Relaxed structures from a DFT study of the C11b MoSi2(110) / 7.1 B atoms per nm² / C11b MoSi2(110) junction

They can include metastable forms and reference structures, such as a clean host or a free molecule. Learned potentials proposed many of the starting structures, and made any amorphous part.

One of the parted halves (4 B, 19 Mo and 38 Si atoms), relaxed in r2SCAN with the first 24 atoms held:
61
Lattice="9.0347 0 0 4.4961 7.8366 0 0 0 36" pbc="T T F"
Si 1.218 0.705 24.642
Si 5.735 0.705 24.642
Mo 3.486 2.019 24.642
Mo 8.004 2.019 24.642
Si 5.755 3.333 24.642
Si 10.272 3.333 24.642
Si 3.466 4.624 24.642
Si 7.983 4.624 24.642
Mo 5.734 5.937 24.642
Mo 10.252 5.937 24.642
Si 8.003 7.251 24.642
Si 12.52 7.251 24.642
Mo 0.104 0.06 26.906
Mo 4.621 0.06 26.906
Si 2.372 1.374 26.906
Si 6.89 1.374 26.906
Si 4.601 2.664 26.906
Si 9.118 2.664 26.906
Mo 2.352 3.978 26.906
Mo 6.869 3.978 26.906
Si 4.62 5.292 26.906
Si 9.138 5.292 26.906
Si 6.849 6.583 26.906
Si 11.366 6.583 26.906
B 3.952 5.833 17.354
B 5.562 6.058 17.687
Si 9.197 5.264 17.801
Si 11.229 6.678 17.777
Si 6.854 1.388 17.942
Si 2.339 1.459 17.924
Si 4.631 2.572 17.884
Si 9.131 2.786 17.906
Mo 4.522 0.024 17.974
Mo 9.06 0.15 17.982
Mo 2.541 4.059 17.991
B 6.799 7.096 17.95
B 4.793 4.611 18.217
Si 7.964 4.612 20.045
Si 1.211 0.747 20.138
Si 5.714 0.69 20.122
Si 5.787 3.342 20.06
Si 10.286 3.347 20.106
Si 3.483 4.638 20.146
Mo 5.729 5.943 20.077
Mo 10.234 5.936 20.122
Si 7.953 7.226 20.06
Si 12.487 7.261 20.106
Mo 3.496 2.013 20.162
Mo 7.996 2.03 20.167
Mo 0.102 0.053 22.373
Mo 4.618 0.054 22.392
Si 2.373 1.368 22.388
Si 6.874 1.379 22.384
Si 4.614 2.673 22.374
Si 9.124 2.678 22.383
Mo 2.358 3.98 22.397
Mo 6.867 3.988 22.395
Si 4.626 5.292 22.375
Si 9.124 5.287 22.351
Si 6.856 6.581 22.363
Si 11.364 6.581 22.382

One of the parted halves (20 Mo and 40 Si atoms), relaxed in r2SCAN with the first 24 atoms held:
60
Lattice="9.0347 0 0 4.4961 7.8366 0 0 0 36" pbc="T T F"
Si 1.114 0.645 6.5
Si 5.632 0.645 6.5
Mo 3.383 1.959 6.5
Mo 7.9 1.959 6.5
Si 5.651 3.273 6.5
Si 10.168 3.273 6.5
Si 3.362 4.564 6.5
Si 7.88 4.564 6.5
Mo 5.631 5.877 6.5
Mo 10.148 5.877 6.5
Si 7.899 7.191 6.5
Si 12.417 7.191 6.5
Mo 0 0 8.764
Mo 4.517 0 8.764
Si 2.268 1.314 8.764
Si 6.786 1.314 8.764
Si 4.497 2.604 8.764
Si 9.014 2.604 8.764
Mo 2.248 3.918 8.764
Mo 6.765 3.918 8.764
Si 4.516 5.232 8.764
Si 9.034 5.232 8.764
Si 6.745 6.523 8.764
Si 11.262 6.523 8.764
Si 1.12 0.649 11.03
Si 5.638 0.649 11.031
Mo 3.382 1.959 11.016
Mo 7.9 1.959 11.016
Si 5.645 3.27 11.031
Si 10.162 3.27 11.031
Si 3.368 4.568 11.03
Si 7.886 4.568 11.03
Mo 5.631 5.878 11.016
Mo 10.148 5.878 11.016
Si 7.893 7.188 11.03
Si 12.41 7.188 11.03
Mo 4.517 0.001 13.265
Mo 9.034 0.001 13.265
Si 2.271 1.316 13.31
Si 6.788 1.316 13.31
Si 4.493 2.603 13.311
Si 9.011 2.603 13.311
Mo 6.765 3.919 13.266
Mo 11.282 3.919 13.265
Si 4.519 5.234 13.31
Si 9.036 5.235 13.311
Si 6.741 6.521 13.311
Si 11.258 6.522 13.31
Si 1.101 0.639 15.546
Si 5.618 0.639 15.546
Mo 3.381 1.96 15.459
Mo 7.9 1.959 15.459
Si 5.664 3.281 15.547
Si 10.181 3.281 15.546
Si 3.349 4.557 15.545
Si 7.866 4.557 15.547
Mo 5.63 5.879 15.459
Mo 10.148 5.878 15.459
Si 7.912 7.2 15.547
Si 12.429 7.199 15.545

One of the parted halves (5 B, 19 Mo and 38 Si atoms), relaxed in r2SCAN with the first 24 atoms held:
62
Lattice="9.0347 0 0 4.4961 7.8366 0 0 0 36" pbc="T T F"
Si 1.218 0.705 24.642
Si 5.735 0.705 24.642
Mo 3.486 2.019 24.642
Mo 8.004 2.019 24.642
Si 5.755 3.333 24.642
Si 10.272 3.333 24.642
Si 3.466 4.624 24.642
Si 7.983 4.624 24.642
Mo 5.734 5.937 24.642
Mo 10.252 5.937 24.642
Si 8.003 7.251 24.642
Si 12.52 7.251 24.642
Mo 0.104 0.06 26.906
Mo 4.621 0.06 26.906
Si 2.372 1.374 26.906
Si 6.89 1.374 26.906
Si 4.601 2.664 26.906
Si 9.118 2.664 26.906
Mo 2.352 3.978 26.906
Mo 6.869 3.978 26.906
Si 4.62 5.292 26.906
Si 9.138 5.292 26.906
Si 6.849 6.583 26.906
Si 11.366 6.583 26.906
B 5.755 5.902 17.593
Si 7.058 1.221 17.847
Si 9.167 2.443 17.847
Si 4.433 2.729 17.849
Si 9.166 5.469 17.849
Si 2.38 1.319 17.904
Si 11.41 6.549 17.905
Mo 4.682 0.167 17.975
Mo 11.264 3.979 17.975
B 4.244 5.368 18.025
B 6.971 6.947 18.024
B 5.721 4.308 18.112
B 7.155 5.138 18.112
Mo 4.677 7.763 18.074
Mo 5.776 5.866 20.028
Si 1.234 0.718 20.143
Si 5.753 0.733 20.112
Mo 3.489 2.036 20.149
Mo 8.012 2.006 20.15
Si 5.766 3.288 20.083
Si 10.24 3.332 20.112
Si 3.43 4.62 20.08
Si 8.017 4.591 20.083
Mo 10.237 5.944 20.149
Si 12.502 7.244 20.143
Si 8.025 7.281 20.08
Mo 0.11 0.049 22.37
Mo 4.618 0.064 22.39
Si 2.371 1.375 22.394
Si 6.88 1.376 22.384
Si 4.607 2.673 22.379
Si 9.121 2.674 22.384
Mo 2.35 3.983 22.39
Mo 6.866 3.984 22.38
Si 4.624 5.28 22.363
Si 9.128 5.291 22.379
Si 6.857 6.574 22.363
Si 11.366 6.585 22.394

One of the parted halves (5 B, 23 Mo and 46 Si atoms), relaxed in r2SCAN with the first 24 atoms held:
74
Lattice="9.0347 0 0 4.4961 7.8366 0 0 0 36" pbc="T T F"
Si 1.114 0.645 6.5
Si 5.632 0.645 6.5
Mo 3.383 1.959 6.5
Mo 7.9 1.959 6.5
Si 5.651 3.273 6.5
Si 10.168 3.273 6.5
Si 3.362 4.564 6.5
Si 7.88 4.564 6.5
Mo 5.631 5.877 6.5
Mo 10.148 5.877 6.5
Si 7.899 7.191 6.5
Si 12.417 7.191 6.5
Mo 0 0 8.764
Mo 4.517 0 8.764
Si 2.268 1.314 8.764
Si 6.786 1.314 8.764
Si 4.497 2.604 8.764
Si 9.014 2.604 8.764
Mo 2.248 3.918 8.764
Mo 6.765 3.918 8.764
Si 4.516 5.232 8.764
Si 9.034 5.232 8.764
Si 6.745 6.523 8.764
Si 11.262 6.523 8.764
Si 1.117 0.645 11.023
Si 5.632 0.646 11.026
Mo 3.384 1.961 11.023
Mo 7.903 1.954 11.027
Si 5.653 3.273 11.03
Si 10.168 3.272 11.026
Si 3.366 4.565 11.028
Si 7.878 4.562 11.03
Mo 5.629 5.88 11.03
Mo 10.146 5.876 11.023
Si 7.895 7.189 11.028
Si 12.415 7.188 11.023
Mo 4.515 0.002 13.28
Si 2.268 1.314 13.274
Si 6.776 1.314 13.285
Si 4.503 2.611 13.291
Si 9.018 2.612 13.285
Mo 6.762 3.922 13.291
Mo 11.281 3.921 13.28
Si 4.519 5.218 13.307
Si 9.025 5.23 13.291
Si 6.754 6.513 13.307
Si 11.262 6.523 13.274
Mo 4.503 7.824 13.3
Si 1.13 0.655 15.527
Mo 7.908 1.944 15.521
Mo 3.385 1.974 15.52
Mo 10.133 5.882 15.52
Si 12.398 7.182 15.527
Si 5.648 0.67 15.559
Si 5.663 3.225 15.588
Si 10.137 3.27 15.559
Si 7.914 4.529 15.588
Si 3.325 4.557 15.591
Mo 5.672 5.804 15.641
Si 7.922 7.22 15.591
B 5.618 4.244 17.556
B 7.052 5.075 17.556
B 4.141 5.304 17.645
B 6.868 6.884 17.646
Mo 4.574 7.7 17.597
Mo 4.579 0.104 17.697
Mo 11.16 3.916 17.697
Si 6.954 1.157 17.823
Si 2.277 1.256 17.765
Si 9.065 2.38 17.823
Si 4.329 2.666 17.82
Si 9.063 5.408 17.82
Si 11.307 6.486 17.765
B 5.653 5.838 18.074

One of the parted halves (16 Mo and 32 Si atoms), relaxed in r2SCAN with the first 24 atoms held:
48
Lattice="9.0347 0 0 4.4961 7.8366 0 0 0 36" pbc="T T F"
Si 1.218 0.705 24.642
Si 5.735 0.705 24.642
Mo 3.486 2.019 24.642
Mo 8.004 2.019 24.642
Si 5.755 3.333 24.642
Si 10.272 3.333 24.642
Si 3.466 4.624 24.642
Si 7.983 4.624 24.642
Mo 5.734 5.937 24.642
Mo 10.252 5.937 24.642
Si 8.003 7.251 24.642
Si 12.52 7.251 24.642
Mo 0.104 0.06 26.906
Mo 4.621 0.06 26.906
Si 2.372 1.374 26.906
Si 6.89 1.374 26.906
Si 4.601 2.664 26.906
Si 9.118 2.664 26.906
Mo 2.352 3.978 26.906
Mo 6.869 3.978 26.906
Si 4.62 5.292 26.906
Si 9.138 5.292 26.906
Si 6.849 6.583 26.906
Si 11.366 6.583 26.906
Si 1.202 0.698 20.121
Si 5.72 0.698 20.12
Si 5.768 3.342 20.12
Si 10.285 3.342 20.12
Si 3.45 4.616 20.12
Si 7.967 4.616 20.119
Si 8.016 7.261 20.12
Si 12.533 7.26 20.121
Mo 3.485 2.02 20.209
Mo 8.002 2.02 20.209
Mo 5.732 5.939 20.209
Mo 10.25 5.938 20.209
Mo 0.102 0.061 22.401
Mo 4.62 0.061 22.401
Si 2.372 1.376 22.355
Si 6.89 1.376 22.356
Si 4.598 2.665 22.355
Si 9.116 2.664 22.355
Mo 2.351 3.979 22.401
Mo 6.868 3.979 22.401
Si 4.621 5.294 22.356
Si 9.138 5.294 22.355
Si 6.846 6.582 22.355
Si 11.363 6.583 22.355

One of the parted halves (1 B, 20 Mo and 40 Si atoms), relaxed in r2SCAN with the first 24 atoms held:
61
Lattice="9.0347 0 0 4.4961 7.8366 0 0 0 36" pbc="T T F"
Si 1.114 0.645 6.5
Si 5.632 0.645 6.5
Mo 3.383 1.959 6.5
Mo 7.9 1.959 6.5
Si 5.651 3.273 6.5
Si 10.168 3.273 6.5
Si 3.362 4.564 6.5
Si 7.88 4.564 6.5
Mo 5.631 5.877 6.5
Mo 10.148 5.877 6.5
Si 7.899 7.191 6.5
Si 12.417 7.191 6.5
Mo 0 0 8.764
Mo 4.517 0 8.764
Si 2.268 1.314 8.764
Si 6.786 1.314 8.764
Si 4.497 2.604 8.764
Si 9.014 2.604 8.764
Mo 2.248 3.918 8.764
Mo 6.765 3.918 8.764
Si 4.516 5.232 8.764
Si 9.034 5.232 8.764
Si 6.745 6.523 8.764
Si 11.262 6.523 8.764
Si 1.12 0.651 11.039
Si 5.639 0.655 11.035
Mo 3.376 1.958 11.014
Mo 7.904 1.961 11.014
Si 5.642 3.264 11.035
Si 10.161 3.268 11.039
Si 3.363 4.564 11.031
Si 7.887 4.563 11.028
Mo 5.63 5.875 11.009
Mo 10.146 5.88 11.009
Si 7.89 7.192 11.028
Si 12.414 7.192 11.031
Mo 4.513 0.011 13.255
Si 2.257 1.315 13.347
Si 6.797 1.315 13.323
Si 4.482 2.605 13.323
Si 9.022 2.605 13.347
Mo 6.765 3.908 13.255
Mo 11.278 3.93 13.267
Si 4.508 5.217 13.281
Si 9.027 5.24 13.291
Si 6.748 6.517 13.291
Si 11.267 6.54 13.281
Mo 4.497 7.826 13.267
Mo 5.621 5.778 15.416
Mo 10.153 5.979 15.416
Si 5.603 0.718 15.525
Mo 3.302 1.927 15.515
Mo 7.976 1.993 15.515
Si 5.674 3.202 15.525
Si 3.351 4.615 15.542
Si 7.853 4.598 15.537
Si 12.423 7.142 15.542
Si 7.921 7.158 15.537
Si 1.131 0.344 15.643
Si 10.147 3.576 15.643
B 10.156 1.96 16.576

One of the parted halves (4 B, 19 Mo and 38 Si atoms), relaxed in r2SCAN with the first 24 atoms held:
61
Lattice="9.0347 0 0 4.4961 7.8366 0 0 0 36" pbc="T T F"
Si 1.218 0.705 24.642
Si 5.735 0.705 24.642
Mo 3.486 2.019 24.642
Mo 8.004 2.019 24.642
Si 5.755 3.333 24.642
Si 10.272 3.333 24.642
Si 3.466 4.624 24.642
Si 7.983 4.624 24.642
Mo 5.734 5.937 24.642
Mo 10.252 5.937 24.642
Si 8.003 7.251 24.642
Si 12.52 7.251 24.642
Mo 0.104 0.06 26.906
Mo 4.621 0.06 26.906
Si 2.372 1.374 26.906
Si 6.89 1.374 26.906
Si 4.601 2.664 26.906
Si 9.118 2.664 26.906
Mo 2.352 3.978 26.906
Mo 6.869 3.978 26.906
Si 4.62 5.292 26.906
Si 9.138 5.292 26.906
Si 6.849 6.583 26.906
Si 11.366 6.583 26.906
B 3.953 5.831 17.356
B 5.564 6.055 17.685
Si 9.198 5.26 17.803
Si 11.229 6.676 17.778
Si 6.855 1.384 17.94
Si 2.34 1.457 17.924
Si 4.633 2.568 17.883
Si 9.133 2.783 17.906
Mo 4.523 0.02 17.974
Mo 9.062 0.147 17.981
Mo 2.543 4.057 17.991
B 6.799 7.095 17.951
B 4.796 4.607 18.214
Si 7.966 4.61 20.044
Si 1.213 0.746 20.138
Si 5.716 0.689 20.122
Si 5.787 3.341 20.061
Si 10.287 3.346 20.106
Si 3.484 4.636 20.146
Mo 5.731 5.942 20.077
Mo 10.235 5.934 20.122
Si 7.955 7.225 20.062
Si 12.488 7.259 20.106
Mo 3.497 2.012 20.162
Mo 7.997 2.028 20.166
Mo 0.103 0.052 22.373
Mo 4.618 0.053 22.392
Si 2.373 1.368 22.388
Si 6.874 1.378 22.384
Si 4.614 2.673 22.374
Si 9.124 2.678 22.382
Mo 2.358 3.979 22.397
Mo 6.868 3.987 22.395
Si 4.626 5.291 22.374
Si 9.125 5.286 22.351
Si 6.856 6.58 22.363
Si 11.365 6.581 22.382
